Relaxed point defects in Tl2Ti2O5 (C2/m)

Each is one defect in a periodic cell, named by the atoms that it adds and removes. Nearby atoms may have rearranged, and its site needn't be the most stable one. Unless it was free, the lattice is the bulk crystal's, which may come from another functional.

O in place of one Ti atom (O31Ti11Tl12, charge -1, atomic moments summing to 0.9 μB), loosely relaxed in r2SCAN:
54
Lattice="4.6224 -5.6973 6.9735 4.6224 5.6973 6.9735 -6.6588 -5.6973 6.5712" pbc="T T T"
O 0.105 -0.608 2.188
O 1.704 1.988 3.221
O 1.644 -2.02 3.491
O -2.485 -3.639 5.687
O 3.079 1.762 5.79
Tl 0.425 -1.861 5.88
O 3.162 -1.808 5.925
Tl 2.94 3.599 7.461
Tl -2.355 -1.832 7.622
Tl -2.792 -5.62 7.739
Tl 3.091 0.024 7.693
O 0.594 -3.675 7.811
Tl 3.282 -3.667 7.769
O -5.808 -5.691 7.851
O 0.352 -0.063 8.006
Ti 0.262 -7.628 9.52
Ti 0.268 -3.744 9.53
Ti 0.297 -0.024 9.75
O -1.539 -3.694 9.793
O 3.997 -5.355 9.946
Ti 5.987 -1.848 9.91
Ti 6.01 1.895 9.916
O 0.482 -5.693 9.968
O -1.462 -7.744 10.082
O 0.632 1.909 10.059
O 0.581 -1.92 10.158
O 2.151 -7.565 10.322
O -3.222 -5.725 10.281
O 2.073 -3.809 10.5
O 6.198 0.019 10.494
O 4.197 1.886 10.494
Ti -3.281 -3.886 10.596
O 4.219 -1.952 10.649
O -1.372 0.029 10.58
O 2.092 -0.015 10.616
Ti -3.287 -7.532 10.73
Ti 2.19 -5.721 10.825
Ti 2.42 1.928 10.932
Ti 2.384 -1.926 11.026
Tl 4.976 -4.095 12.315
Tl -0.666 -9.32 12.472
O 2.058 -5.769 12.561
Tl -0.604 -2.055 12.799
O 2.073 -1.98 12.75
Tl -0.588 -5.636 12.977
Tl 4.816 0.032 12.963
O 7.695 0.048 13.036
Tl 2.514 -3.811 14.641
O -0.514 -7.389 14.729
O -0.442 -3.826 14.725
O 4.968 -1.984 14.746
O 1.143 -7.525 17.333
O 1.197 -3.86 17.269
Ti 1.369 -5.683 17.871

O in place of one Ti atom (O31Ti11Tl12, charge -3, atomic moments summing to 0.9 μB), loosely relaxed in r2SCAN:
54
Lattice="4.6224 -5.6973 6.9735 4.6224 5.6973 6.9735 -6.6588 -5.6973 6.5712" pbc="T T T"
O 1.492 -2 3.367
O -2.204 -3.892 5.662
Tl 0.327 -1.877 5.651
O 3.103 -1.929 5.802
O 3.015 1.943 5.897
O -4.681 -5.403 6.857
Tl -2.317 -5.662 7.57
Tl -2.4 -2.065 7.58
Tl 3.046 -0.148 7.65
O -5.406 -6.226 7.676
Tl 3.185 3.753 7.718
O 0.43 0.053 7.789
O 0.284 -3.962 7.961
Tl 4.237 -4.573 9.093
Ti 0.263 0.025 9.543
Ti 0.216 -7.556 9.67
Ti 0.196 -3.822 9.688
Ti 5.897 -1.822 9.823
Ti 5.895 1.919 9.766
O 0.609 -1.887 9.913
O -1.586 -7.679 10.018
O 0.56 1.917 9.993
O -1.497 -0.003 10.092
O 4.023 1.921 10.109
O 0.402 -5.696 10.24
O -1.548 -3.65 10.243
O -3.395 -5.65 10.342
O 6.128 -3.67 10.326
O 4.053 -1.926 10.305
O 6.116 0.037 10.352
O 2.025 0.009 10.457
Ti -3.411 -7.48 10.613
O 1.969 -7.562 10.681
Ti -3.393 -3.84 10.704
O 1.929 -3.813 10.736
Ti 2.316 -1.878 10.928
Ti 2.349 1.894 10.896
Ti 2.14 -5.709 11.301
O 3.936 -5.632 11.259
Tl -1.43 -9.242 12.608
Tl -0.656 -2.076 12.569
O 2.145 -1.789 12.674
Tl 4.956 -3.731 12.771
O 7.934 0.034 12.837
Tl -0.816 -5.678 12.884
O 1.659 -5.755 13.015
Tl 5.184 0.133 13.126
O -0.448 -3.8 14.602
Tl 2.256 -3.734 14.637
O -0.565 -7.534 14.656
O 5.165 -1.716 14.927
O 1.088 -3.832 17.127
O 1.057 -7.532 17.184
Ti 1.337 -5.679 17.655

O in place of one Tl atom (O31Ti12Tl11, charge +1), loosely relaxed in r2SCAN:
54
Lattice="4.6224 -5.6973 6.9735 4.6224 5.6973 6.9735 -6.6588 -5.6973 6.5712" pbc="T T T"
O 0.767 0.214 1.197
Ti 1.183 -0.007 2.953
O 1.56 -1.885 3.164
O 1.637 1.911 3.162
O -0.394 0.002 3.881
O -2.29 -4.05 5.644
Tl 0.441 -2.181 5.779
O 3.065 -2.071 5.826
O 3.057 2.097 5.911
Tl -1.168 -5.8 6.981
Tl -4.124 -4.154 7.089
Tl 3.237 -3.968 7.543
Tl 3.141 -0.026 7.547
Tl 3.074 3.974 7.56
O -3.193 -5.899 7.712
Tl -2.003 -1.645 7.696
O 0.444 -0.04 7.681
O -0.024 -4.125 7.905
Ti 0.312 -0.005 9.43
Ti 5.988 -1.922 9.588
Ti 5.902 1.908 9.628
Ti 0.232 -7.562 9.694
Ti 0.212 -3.834 9.672
O 0.652 -1.931 9.808
O 6.255 -0.037 9.85
O 0.652 1.917 9.83
O 4.161 -1.952 9.869
O 0.551 -5.69 10.192
O 4.114 1.916 10.209
O -1.478 -7.591 10.312
O 2.106 -0.008 10.305
O -1.441 -3.78 10.464
O -3.723 -5.678 10.583
O 2.059 -3.794 10.579
Ti -3.311 -7.585 10.685
O 2.024 -7.594 10.664
Ti 2.513 -1.884 10.699
Ti -3.287 -3.779 10.777
Ti 2.386 1.874 10.811
Ti 2.344 -5.678 11.092
O 2.82 -1.677 12.443
Tl -0.632 -5.706 12.738
O 7.965 -0.013 12.653
O 2.052 -5.617 12.813
Tl 4.967 -3.709 12.879
Tl -0.369 -1.595 12.972
O -0.309 -7.937 14.369
O -0.549 -3.623 14.471
Tl 2.225 -3.562 14.56
O 4.808 -1.632 14.88
O 3.111 -5.698 16.807
O 1.057 -7.603 17.114
O 1.019 -3.79 17.077
Ti 1.362 -5.684 17.498

O in place of one Tl atom (O31Ti12Tl11, charge +3), loosely relaxed in r2SCAN:
54
Lattice="4.6224 -5.6973 6.9735 4.6224 5.6973 6.9735 -6.6588 -5.6973 6.5712" pbc="T T T"
O 1.684 -1.864 2.906
Ti 1.212 -0.001 2.864
O 1.681 1.864 2.918
O -0.386 -0.002 3.688
O -2.316 -4.079 5.629
Tl 0.415 -2.135 5.782
O 3.025 -2.099 5.824
O 3.01 2.09 5.835
Tl -1.11 -5.699 7.03
Tl -4.151 -4.032 6.98
O -5.67 -5.688 7.483
Tl 3.288 -3.954 7.495
Tl 3.082 -0.007 7.454
Tl 3.234 3.96 7.488
O 0.332 -0.022 7.725
Tl -2.013 -1.733 7.759
O -3.065 -5.692 7.926
O 0.075 -4.039 7.883
Ti 0.283 -0.005 9.476
Ti 5.897 -1.895 9.584
O 6.259 0 9.619
Ti 5.899 1.896 9.569
Ti 0.211 -7.56 9.676
Ti 0.203 -3.837 9.682
O 0.607 -1.919 9.881
O 0.618 1.913 9.857
O 0.543 -5.7 10.165
O 4.175 1.938 10.236
O -1.505 -7.594 10.317
O -1.507 -3.81 10.34
O 4.178 -1.938 10.262
O 2.122 -0.005 10.271
O 2.028 -7.615 10.607
O 2.033 -3.786 10.597
Ti -3.323 -7.592 10.692
O -3.885 -5.699 10.67
Ti -3.327 -3.803 10.704
Ti 2.389 -1.882 10.786
Ti 2.393 1.873 10.777
Ti 2.359 -5.7 11.042
O 2.287 -1.631 12.61
Tl -0.6 -5.695 12.749
Tl 5.013 -3.621 12.748
O 7.843 0.008 12.653
O 2.149 -5.693 12.765
Tl 0.436 -1.642 13.928
O -0.539 -7.912 14.331
O -0.521 -3.488 14.321
Tl 2.598 -3.925 14.758
O 4.71 -1.649 14.848
O 3.05 -5.695 16.824
O 0.901 -3.802 17.139
O 0.898 -7.591 17.153
Ti 1.297 -5.696 17.512

O in place of one Tl atom (O31Ti12Tl11, charge -1), loosely relaxed in r2SCAN:
54
Lattice="4.6224 -5.6973 6.9735 4.6224 5.6973 6.9735 -6.6588 -5.6973 6.5712" pbc="T T T"
O 0.37 -0.001 1.268
Ti 1.368 -0.002 2.706
O 1.67 -1.881 3.2
O 1.671 1.879 3.201
O -0.235 -0.001 3.935
O -2.1 -4.066 5.557
Tl 0.369 -1.974 5.723
O 3.055 -2.039 5.905
O 3.065 2.039 5.905
Tl -4.932 -4.05 6.065
Tl -1.661 -5.696 7.182
Tl 3.032 -3.982 7.545
Tl 3.035 3.978 7.549
Tl -2.237 -1.984 7.618
O 0.593 -0.003 7.617
Tl 3.263 0.003 7.594
O -3.718 -5.694 7.739
O -0.178 -4.155 7.982
Ti 0.363 -0.003 9.352
Ti 0.235 -7.547 9.708
Ti 0.24 -3.852 9.702
Ti 6.01 -1.913 9.694
O -1.465 -0.004 9.738
Ti 6.007 1.914 9.692
O 0.701 -1.932 9.766
O 0.697 1.928 9.767
O 4.172 -1.944 10.067
O 6.282 0.001 10.097
O 4.165 1.943 10.052
O 0.662 -5.699 10.151
O 2.139 -0.003 10.26
O -3.473 -5.699 10.548
O -1.355 -7.637 10.579
O 2.114 -7.598 10.606
O -1.357 -3.761 10.558
O 2.12 -3.803 10.602
Ti -3.233 -7.58 10.775
Ti -3.231 -3.817 10.772
Ti 2.474 -1.874 10.766
Ti 2.472 1.868 10.763
Ti 2.512 -5.7 11.064
O 2.517 -1.636 12.533
Tl 4.992 -3.732 12.696
O 8.112 -0.001 12.675
Tl -0.479 -5.694 12.76
O 2.194 -5.702 12.783
Tl -0.308 -1.644 13.037
O -0.366 -7.681 14.541
O -0.36 -3.709 14.542
Tl 2.391 -3.713 14.591
O 4.431 -1.546 14.962
O 1.142 -7.618 17.137
O 1.143 -3.777 17.135
Ti 1.445 -5.697 17.511

O in place of one Tl atom (O31Ti12Tl11, charge -3), loosely relaxed in r2SCAN:
54
Lattice="4.6224 -5.6973 6.9735 4.6224 5.6973 6.9735 -6.6588 -5.6973 6.5712" pbc="T T T"
Ti 1.346 -0.045 2.871
O 1.644 1.916 3.161
O 1.627 -1.875 3.398
O -0.448 0.003 3.442
O -2.511 -3.579 5.502
Tl 0.462 -1.908 5.84
O 3.168 1.972 5.831
O 3.002 -1.885 5.862
Tl -1.383 -5.791 7.024
Tl -2.352 -1.89 7.447
Tl 3.221 -3.79 7.536
Tl 3.28 0.01 7.578
Tl 3.077 3.909 7.639
O -5.231 -5.865 7.725
O 0.588 0.069 7.745
O 0.536 -3.759 7.766
O -1.851 -7.493 8.937
Ti -0.041 -7.578 9.503
Ti 0.282 -3.777 9.493
Ti 0.295 0.035 9.483
Ti 5.946 -1.845 9.728
Ti 5.951 2.007 9.834
O 0.458 -5.693 9.911
O 0.599 -1.871 9.904
O -1.514 -0.03 9.915
O 0.463 1.925 9.937
O -1.512 -3.716 10.021
O 2.043 -7.57 10.231
O 4.145 -1.876 10.217
O 6.243 0.069 10.16
O -3.478 -5.676 10.349
O 4.139 1.959 10.282
O 2.057 -3.819 10.363
O 2.05 0.048 10.419
Ti -3.263 -3.774 10.647
Ti -2.974 -7.557 10.714
Ti 2.332 2.001 10.75
Ti 2.339 -5.756 10.757
Ti 2.365 -1.898 10.778
O -1.167 -7.603 11.297
O 2.055 -5.853 12.477
O 2.194 -1.972 12.515
Tl -0.523 -5.598 12.621
Tl -0.468 -9.561 12.729
Tl -0.581 -1.808 12.838
O 8.011 0.049 12.767
Tl 4.987 -3.678 12.926
O -0.475 -7.543 14.558
Tl 2.153 -3.8 14.555
O -0.476 -3.558 14.681
O 5.191 -1.927 14.75
O 1.037 -7.557 17.214
O 1.173 -3.743 17.228
Ti 1.378 -5.659 17.598

O in place of one Tl atom (O31Ti12Tl11, charge +2, atomic moments summing to 0.8 μB), loosely relaxed in r2SCAN:
54
Lattice="4.6224 -5.6973 6.9735 4.6224 5.6973 6.9735 -6.6588 -5.6973 6.5712" pbc="T T T"
Ti 1.207 -0.005 2.901
O 1.604 -1.873 3.034
O 1.677 1.888 3.034
O -0.377 0.009 3.778
O -2.338 -4.08 5.631
Tl 0.433 -2.142 5.787
O 3.061 -2.082 5.817
O 3.013 2.078 5.881
Tl -1.195 -5.775 7.02
Tl -4.165 -4.058 7.02
Tl 3.269 -3.958 7.518
Tl 3.151 -0.021 7.513
Tl 3.15 3.966 7.509
O -5.846 -5.536 7.629
Tl -2.018 -1.699 7.735
O 0.444 -0.05 7.68
O -3.208 -5.814 7.83
O -0.019 -4.088 7.889
Ti 0.307 -0.011 9.427
Ti 5.951 -1.898 9.612
Ti 5.901 1.917 9.619
Ti 0.227 -7.562 9.666
Ti 0.197 -3.843 9.668
O 6.256 -0.01 9.794
O 0.638 1.911 9.821
O 0.614 -1.926 9.85
O 4.179 -1.954 10.111
O 0.555 -5.7 10.164
O 4.14 1.926 10.239
O -1.483 -7.588 10.303
O 2.118 -0.01 10.27
O -1.47 -3.809 10.425
O 2.024 -7.611 10.631
O -3.792 -5.69 10.626
O 2.039 -3.795 10.575
Ti -3.308 -7.585 10.678
Ti -3.302 -3.793 10.749
Ti 2.442 -1.888 10.743
Ti 2.383 1.868 10.788
Ti 2.36 -5.692 11.051
O 2.512 -1.657 12.536
Tl -0.601 -5.686 12.729
O 7.973 0.016 12.655
O 2.119 -5.664 12.774
Tl 4.978 -3.691 12.804
Tl 0.071 -1.589 13.466
O -0.439 -7.87 14.369
O -0.53 -3.597 14.423
Tl 2.432 -3.762 14.705
O 4.759 -1.647 14.846
O 3.074 -5.687 16.741
O 0.996 -7.594 17.15
O 0.982 -3.787 17.105
Ti 1.348 -5.684 17.502

O in place of one Tl atom (O31Ti12Tl11, charge -2, atomic moments summing to 0.9 μB), loosely relaxed in r2SCAN:
54
Lattice="4.6224 -5.6973 6.9735 4.6224 5.6973 6.9735 -6.6588 -5.6973 6.5712" pbc="T T T"
Ti 1.35 0.004 2.816
O 1.632 1.929 3.19
O 1.646 -1.859 3.275
O -0.434 0 3.387
O -2.599 -3.658 5.536
Tl 0.414 -1.939 5.807
O 2.989 -1.887 5.858
O 3.174 1.994 5.853
Tl -1.488 -5.752 7.125
Tl 3.145 -3.832 7.536
Tl -2.327 -1.881 7.494
O -5.186 -5.698 7.643
Tl 3.282 0.024 7.604
Tl 3.111 3.912 7.63
O 0.588 0.011 7.718
O 0.487 -3.775 7.78
O -1.794 -7.413 9.08
Ti 0.08 -7.593 9.484
Ti 0.277 -3.785 9.515
Ti 0.303 0.012 9.457
Ti 5.949 -1.845 9.723
Ti 5.924 1.979 9.799
O 0.59 -1.881 9.928
O 0.516 1.902 9.879
O 0.487 -5.698 9.964
O -1.504 -3.741 10.073
O 6.246 0.052 10.134
O 4.152 -1.887 10.19
O 2.035 -7.581 10.304
O 4.132 1.961 10.326
O -3.528 -5.667 10.368
O 2.074 -3.813 10.358
O 2.069 0.028 10.392
Ti -3.097 -7.57 10.718
Ti -3.265 -3.766 10.671
Ti 2.36 -5.736 10.782
Ti 2.384 -1.897 10.78
Ti 2.319 1.961 10.777
O -1.199 -7.776 11.252
O 2.126 -5.79 12.51
O 2.235 -1.95 12.519
Tl -0.525 -5.588 12.613
O 8.099 0.046 12.749
Tl -0.476 -9.441 12.843
Tl -0.546 -1.782 12.805
Tl 4.983 -3.705 12.894
O -0.455 -7.586 14.544
Tl 2.17 -3.773 14.55
O -0.544 -3.606 14.64
O 5.181 -1.902 14.737
O 3.103 -5.701 16.832
O 1.052 -7.557 17.205
O 1.123 -3.745 17.2
Ti 1.393 -5.659 17.583

Ti in place of one O atom (O29Ti13Tl12, charge +2, atomic moments summing to 1.6 μB), loosely relaxed in r2SCAN:
54
Lattice="4.6224 -5.6973 6.9735 4.6224 5.6973 6.9735 -6.6588 -5.6973 6.5712" pbc="T T T"
Ti 1.242 0 2.741
O 1.621 -1.818 3.285
O 1.621 1.82 3.279
O -2.584 -3.926 5.717
O 3.007 -1.874 5.936
O 3.009 1.88 5.932
Tl 0.334 -1.857 5.96
Tl -2.57 -5.702 7.278
O -5.169 -5.703 7.562
Tl -2.442 -1.905 7.556
Tl 3.115 0.005 7.732
Tl 3.262 -3.779 7.779
O 0.62 -3.703 7.831
Tl 3.262 3.783 7.78
O 0.443 0.005 7.857
Ti 0.347 -7.701 9.557
Ti 0.348 -3.695 9.55
Ti 0.242 0 9.594
Ti 5.879 -1.89 9.821
Ti 5.879 1.894 9.825
Ti -1.633 -5.695 9.888
O 0.419 -5.696 9.98
O -1.528 -7.625 10.13
O -1.529 -3.765 10.12
O 0.558 -1.865 10.064
O 0.556 1.865 10.073
O -1.526 0 10.168
O 6.169 0.001 10.218
O 4.089 -5.697 10.307
O 2.04 -7.606 10.501
O 2.042 -3.788 10.492
O 4.142 -1.937 10.464
O 2.086 0 10.462
O 4.14 1.939 10.463
Ti -3.376 -7.695 10.786
Ti -3.377 -3.698 10.78
Ti 2.328 -5.697 10.902
Ti 2.354 -1.866 10.941
Ti 2.353 1.865 10.943
O 2.114 -5.693 12.633
Tl -0.704 -9.477 12.702
Tl -0.704 -1.928 12.697
O 2.033 -1.778 12.688
Tl 4.955 -3.839 12.929
O 7.767 -0.005 12.861
Tl -0.623 -5.693 13.01
Tl 5.088 -0.001 13.013
Tl 2.185 -3.795 14.535
O -0.593 -7.586 14.647
O -0.59 -3.8 14.652
O 5.239 -1.998 14.811
O 1.023 -7.572 17.218
O 1.022 -3.822 17.227
Ti 1.321 -5.698 17.694

Ti in place of one O atom (O29Ti13Tl12, charge +4), loosely relaxed in r2SCAN:
54
Lattice="4.6224 -5.6973 6.9735 4.6224 5.6973 6.9735 -6.6588 -5.6973 6.5712" pbc="T T T"
Ti 1.153 0.001 2.659
O 1.678 -1.705 3.311
O 1.675 1.709 3.313
O -2.611 -3.926 5.688
O 3.065 -1.792 5.938
O 3.061 1.795 5.938
Tl 0.326 -1.851 5.98
Tl -2.725 -5.693 7.075
O -5.155 -5.696 7.485
Tl -2.441 -1.898 7.578
Tl 3.233 -3.77 7.761
Tl 3.173 0.002 7.789
Tl 3.231 3.774 7.758
O 0.51 -3.781 7.908
O 0.444 -0.002 7.854
Ti 0.375 -7.761 9.621
Ti -1.523 -5.697 9.552
Ti 0.374 -3.635 9.622
Ti 0.224 -0.002 9.579
Ti 5.901 -1.902 9.866
Ti 5.902 1.904 9.867
O -1.554 -7.485 10.068
O 0.363 -5.698 10.06
O 4.023 -5.696 10.111
O -1.556 -3.91 10.067
O 0.534 -1.851 10.087
O 0.536 1.849 10.083
O 6.216 0.001 10.196
O 2.104 -0.002 10.435
O 2.055 -7.608 10.499
O 2.054 -3.79 10.498
O 4.172 -1.967 10.522
O 4.172 1.966 10.522
Ti -3.355 -7.667 10.809
Ti -3.356 -3.724 10.809
Ti 2.328 -5.699 10.902
Ti 2.379 -1.85 10.931
Ti 2.379 1.847 10.931
O 2.257 -5.698 12.623
Tl -0.752 -9.424 12.707
Tl -0.749 -1.972 12.711
O 2.014 -1.771 12.663
O 7.778 -0.001 12.881
Tl 4.946 -3.848 12.953
Tl 5.075 0.001 12.976
Tl -0.595 -5.695 13.056
Tl 2.183 -3.798 14.553
O -0.584 -7.67 14.707
O -0.581 -3.72 14.708
O 5.132 -1.914 14.881
O 3.076 -5.697 17.101
O 1.021 -7.611 17.319
O 1.021 -3.781 17.32
Ti 1.331 -5.697 17.718

Ti in place of one O atom (O29Ti13Tl12, charge +6), loosely relaxed in r2SCAN:
54
Lattice="4.6224 -5.6973 6.9735 4.6224 5.6973 6.9735 -6.6588 -5.6973 6.5712" pbc="T T T"
Ti 1.049 -0.007 2.524
O 1.776 -1.559 3.284
O 1.786 1.542 3.275
O -2.613 -3.951 5.69
O 3.2 -1.75 5.863
O 3.189 1.743 5.856
Tl 0.394 -1.864 6.03
Tl -2.934 -5.699 7.175
O -5.247 -5.715 7.329
Tl -2.478 -1.916 7.479
Tl 2.999 -3.787 7.681
Tl 2.998 3.804 7.671
O 0.489 0.015 7.822
Tl 3.176 0.007 7.789
O 0.182 -4.256 8.276
Ti -0.84 -5.698 8.873
Ti 0.242 0.004 9.539
O 3.897 -5.695 9.75
Ti 5.892 -1.899 9.849
Ti 5.892 1.918 9.852
Ti 0.294 -7.741 10.008
Ti 0.295 -3.652 10.012
O 0.528 -1.868 10.028
O -1.58 -7.136 10.119
O -1.581 -4.259 10.111
O 6.233 0.006 10.12
O 0.515 1.868 10.056
O 0.479 -5.7 10.434
O 2.112 0.002 10.384
O 4.227 -1.977 10.648
Ti -3.271 -7.699 10.748
O 2.053 -7.635 10.658
O 2.049 -3.76 10.673
Ti -3.272 -3.695 10.743
O 4.228 1.978 10.655
Ti 2.443 -5.698 10.935
Ti 2.402 -1.824 10.96
Ti 2.401 1.827 10.964
O 2.862 -5.706 12.603
Tl 4.947 0.004 12.618
Tl -0.852 -9.418 12.722
Tl -0.843 -1.997 12.717
O 2.005 -1.741 12.659
O 7.852 0.006 12.844
Tl 5.021 -3.821 12.994
Tl -0.651 -5.702 13.076
Tl 2.146 -3.784 14.447
O -0.716 -7.787 14.709
O -0.725 -3.599 14.711
O 4.795 -1.45 15.244
O 3.085 -5.702 17.039
O 1.013 -7.62 17.316
O 1.024 -3.772 17.309
Ti 1.364 -5.695 17.677

Ti in place of one O atom (O29Ti13Tl12, charge -2), loosely relaxed in r2SCAN:
54
Lattice="4.6224 -5.6973 6.9735 4.6224 5.6973 6.9735 -6.6588 -5.6973 6.5712" pbc="T T T"
O 0.706 0.01 1.211
Ti 1.099 0.002 2.896
O 1.595 -1.824 3.307
O 1.605 1.823 3.315
O -0.496 -0.001 3.871
O -2.257 -3.646 5.671
O 3 -1.713 5.902
O 2.993 1.718 5.916
Tl 0.374 -1.857 5.966
Tl -3.153 -5.722 7.101
Tl -2.397 -1.89 7.592
Tl 3.323 -3.759 7.66
Tl 3.144 -0.001 7.747
Tl 3.316 3.769 7.671
O 0.691 -3.646 7.808
O 0.478 -0.009 7.956
Ti 0.348 -7.65 9.526
Ti 0.347 -3.748 9.527
Ti -1.626 -5.696 9.615
Ti 0.298 -0.004 9.707
Ti 5.965 -1.92 9.807
Ti 5.963 1.923 9.8
O -1.52 -7.634 10.012
O 0.419 -5.698 9.964
O -1.525 -3.765 10.019
O 0.572 -1.892 10.144
O 6.243 0.001 10.111
O 0.579 1.885 10.129
O 4.182 -1.942 10.314
O -1.493 0.001 10.258
O 4.176 1.94 10.296
O 2.103 -7.564 10.432
O 2.105 -3.833 10.434
O 2.121 -0.004 10.571
Ti -3.33 -7.54 10.732
Ti -3.33 -3.84 10.752
Ti 2.428 -1.929 10.912
Ti 2.429 1.924 10.909
Ti 2.291 -5.698 10.964
Tl -0.683 -9.656 12.61
O 2.368 -2.055 12.648
Tl -0.708 -1.718 12.612
O 1.863 -5.701 12.663
Tl 4.987 -3.835 12.948
O 7.763 0.007 12.86
Tl -0.702 -5.708 12.977
Tl 4.628 0.01 13.29
O -0.438 -7.71 14.643
Tl 2.218 -3.81 14.576
O -0.437 -3.69 14.635
O 5.313 -2.038 14.777
O 1.048 -7.602 17.29
O 1.05 -3.787 17.276
Ti 1.309 -5.692 17.699

Ti in place of one O atom (O29Ti13Tl12, charge +3, atomic moments summing to 0.8 μB), loosely relaxed in r2SCAN:
54
Lattice="4.6224 -5.6973 6.9735 4.6224 5.6973 6.9735 -6.6588 -5.6973 6.5712" pbc="T T T"
Ti 1.225 0.001 2.724
O 1.621 -1.798 3.302
O 1.623 1.8 3.303
O -2.579 -3.919 5.72
O 3.001 -1.855 5.927
Tl 0.307 -1.837 5.949
O 3.003 1.851 5.928
Tl -2.586 -5.697 7.249
O -5.158 -5.698 7.55
Tl -2.454 -1.886 7.56
Tl 3.281 -3.773 7.78
O 0.643 -3.655 7.839
Tl 3.111 -0.001 7.75
Tl 3.28 3.776 7.777
O 0.436 0 7.866
Ti 0.38 -7.759 9.546
Ti 0.381 -3.635 9.545
Ti 0.224 0 9.594
Ti -1.567 -5.697 9.789
Ti 5.88 -1.887 9.842
Ti 5.878 1.89 9.841
O 0.409 -5.697 9.939
O -1.544 -7.556 10.084
O -1.544 -3.836 10.078
O 0.53 -1.857 10.095
O 0.531 1.858 10.094
O 4.071 -5.696 10.242
O 6.178 0.001 10.236
O 2.042 -7.611 10.473
O 2.041 -3.785 10.474
O 4.15 -1.937 10.507
O 2.078 -0.001 10.466
O 4.149 1.938 10.506
Ti -3.392 -7.699 10.791
Ti -3.39 -3.696 10.793
Ti 2.328 -5.698 10.881
Ti 2.364 -1.855 10.953
Ti 2.364 1.853 10.953
O 2.142 -5.697 12.608
Tl -0.701 -9.463 12.719
Tl -0.699 -1.936 12.721
O 2.043 -1.777 12.694
Tl 4.931 -3.859 12.923
O 7.779 0.002 12.874
Tl -0.631 -5.699 13.013
Tl 5.1 0.003 13.021
Tl 2.17 -3.812 14.533
O -0.605 -7.596 14.673
O -0.606 -3.797 14.672
O 5.262 -2.038 14.812
O 3.08 -5.696 17.122
O 1.023 -3.81 17.25
O 1.023 -7.584 17.254
Ti 1.323 -5.697 17.712

Ti in place of one O atom (O29Ti13Tl12, charge +1, atomic moments summing to 2.3 μB), loosely relaxed in r2SCAN:
54
Lattice="4.6224 -5.6973 6.9735 4.6224 5.6973 6.9735 -6.6588 -5.6973 6.5712" pbc="T T T"
Ti 1.214 0.001 2.836
O 1.626 -1.837 3.305
O 1.625 1.839 3.307
O -0.497 0.001 3.572
O -2.444 -3.619 5.679
O 3.028 -1.86 5.949
Tl 0.337 -1.854 5.959
O 3.02 1.854 5.953
Tl -2.819 -5.694 7.164
Tl -2.404 -1.853 7.568
O -5.466 -5.693 7.664
Tl 3.283 -3.796 7.736
Tl 3.285 3.794 7.732
O 0.587 -3.698 7.799
Tl 3.103 -0.002 7.757
O 0.437 -0.005 7.926
Ti 0.34 -7.684 9.513
Ti 0.34 -3.708 9.523
Ti 0.259 0.001 9.67
Ti -1.664 -5.697 9.836
Ti 5.908 -1.898 9.805
Ti 5.907 1.898 9.806
O 0.411 -5.697 9.933
O -1.525 -7.629 10.114
O -1.524 -3.767 10.13
O 0.574 -1.886 10.074
O 0.575 1.888 10.065
O 6.195 0 10.18
O -1.494 0.001 10.292
O 2.076 -7.568 10.372
O 2.073 -3.826 10.385
O 4.156 -1.935 10.386
O 4.158 1.935 10.392
O 2.057 0.002 10.615
Ti -3.359 -7.691 10.791
Ti -3.361 -3.703 10.797
Ti 2.313 -5.699 10.898
Ti 2.383 -1.921 10.924
Ti 2.382 1.924 10.921
O 1.989 -5.704 12.616
Tl -0.641 -9.503 12.712
O 2.191 -2.072 12.657
Tl -0.636 -1.883 12.719
Tl 4.952 -3.851 12.932
O 7.692 0.002 12.869
Tl -0.653 -5.696 12.98
Tl 4.96 0.002 13.023
Tl 2.214 -3.844 14.541
O -0.539 -7.626 14.632
O -0.544 -3.767 14.633
O 5.214 -1.995 14.762
O 1.037 -7.569 17.243
O 1.038 -3.826 17.238
Ti 1.318 -5.698 17.715

Ti in place of one O atom (O29Ti13Tl12, charge +5, atomic moments summing to 0.9 μB), loosely relaxed in r2SCAN:
54
Lattice="4.6224 -5.6973 6.9735 4.6224 5.6973 6.9735 -6.6588 -5.6973 6.5712" pbc="T T T"
Ti 1.053 -0.006 2.516
O 1.781 -1.565 3.268
O 1.786 1.551 3.262
O -2.605 -3.922 5.691
O 3.185 -1.726 5.871
O 3.177 1.721 5.867
Tl 0.387 -1.879 6.045
Tl -2.941 -5.7 7.161
O -5.263 -5.709 7.328
Tl -2.462 -1.937 7.5
Tl 3.005 -3.788 7.703
Tl 2.999 3.803 7.695
O 0.497 0.007 7.845
Tl 3.2 0.003 7.805
O 0.219 -4.196 8.197
Ti -0.831 -5.685 8.914
Ti 0.241 -0.001 9.568
O 3.908 -5.698 9.764
Ti 0.307 -7.703 9.94
Ti 0.312 -3.697 9.943
Ti 5.888 -1.896 9.854
Ti 5.89 1.919 9.855
O -1.597 -7.186 10.125
O -1.601 -4.204 10.12
O 0.525 -1.877 10.052
O 6.234 0.007 10.122
O 0.517 1.873 10.065
O 0.498 -5.7 10.445
O 2.109 0.001 10.404
O 2.082 -7.632 10.615
O 2.081 -3.766 10.627
O 4.216 -1.976 10.618
O 4.218 1.98 10.62
Ti -3.274 -7.702 10.754
Ti -3.28 -3.692 10.751
Ti 2.441 -5.7 10.937
Ti 2.384 -1.842 10.957
Ti 2.385 1.842 10.957
O 2.809 -5.705 12.62
Tl -0.85 -9.409 12.707
Tl -0.848 -1.996 12.702
O 2.012 -1.775 12.664
Tl 4.926 0.004 12.672
O 7.826 0.006 12.864
Tl -0.664 -5.697 13.033
Tl 5.012 -3.818 13.01
Tl 2.163 -3.765 14.47
O -0.69 -7.774 14.71
O -0.697 -3.611 14.711
O 4.829 -1.504 15.177
O 3.077 -5.702 17.068
O 0.995 -7.613 17.344
O 1.009 -3.778 17.335
Ti 1.352 -5.695 17.699
